Relaxed structures from a DFT study of the etch step HCl(g) → Cl (on 1 Ru) + H (on 1 O) (HCl splitting its H-Cl bond, starting over Ru and O) on Ru(0001), with a quarter layer of O in hcp hollows (2×2)

They can include metastable forms and reference structures, such as a clean host or a free molecule. Learned potentials proposed many of the starting structures, and made any amorphous part.

A slab (ClHO4Ru64), relaxed in r2SCAN+rVV10 with the first 32 atoms held:
70
Lattice="10.788 0 0 -5.394 9.3427 0 0 0 22.5" pbc="T T F"
Ru 0 1.557 6
Ru 2.697 1.557 6
Ru 5.394 1.557 6
Ru 8.091 1.557 6
Ru -1.348 3.893 6
Ru 1.349 3.893 6
Ru 4.046 3.893 6
Ru 6.743 3.893 6
Ru -2.697 6.229 6
Ru 0 6.229 6
Ru 2.697 6.229 6
Ru 5.394 6.229 6
Ru -4.045 8.564 6
Ru -1.348 8.564 6
Ru 1.349 8.564 6
Ru 4.046 8.564 6
Ru 1.349 0.779 8.126
Ru 4.045 0.779 8.126
Ru 6.743 0.779 8.126
Ru 9.44 0.779 8.126
Ru 0 3.114 8.126
Ru 2.697 3.114 8.126
Ru 5.394 3.114 8.126
Ru 8.091 3.114 8.126
Ru -1.348 5.45 8.126
Ru 1.349 5.45 8.126
Ru 4.046 5.45 8.126
Ru 6.743 5.45 8.126
Ru -2.697 7.786 8.126
Ru 0 7.786 8.126
Ru 2.697 7.786 8.126
Ru 5.394 7.786 8.126
Ru -0.005 1.562 10.217
Ru 5.389 1.562 10.216
Ru -2.702 6.231 10.219
Ru 2.692 6.231 10.218
Ru 2.697 1.531 10.274
Ru 8.084 1.531 10.274
Ru -1.324 3.908 10.278
Ru 1.32 3.907 10.278
Ru 4.068 3.912 10.28
Ru 6.716 3.911 10.279
Ru -0.004 6.198 10.28
Ru 5.391 6.203 10.283
Ru -4.024 8.578 10.276
Ru -1.374 8.579 10.278
Ru 1.369 8.582 10.278
Ru 4.018 8.578 10.276
Ru 2.692 3.115 12.273
Ru 8.09 3.115 12.273
Ru -0.003 7.785 12.275
Ru 5.39 7.801 12.312
Ru 1.433 0.748 12.35
Ru 3.962 0.737 12.37
Ru 6.818 0.738 12.37
Ru 9.348 0.748 12.35
Ru -0.003 3.196 12.384
Ru 5.391 3.208 12.372
Ru -1.271 5.401 12.374
Ru 1.263 5.401 12.374
Ru 4.116 5.399 12.368
Ru 6.665 5.399 12.369
Ru -2.686 7.882 12.363
Ru 2.68 7.882 12.363
O -0.005 1.517 13.545
O 5.389 1.558 13.499
O -2.7 6.236 13.494
O 2.691 6.236 13.494
H -0.005 0.008 14.784
Cl 5.395 8.04 14.86
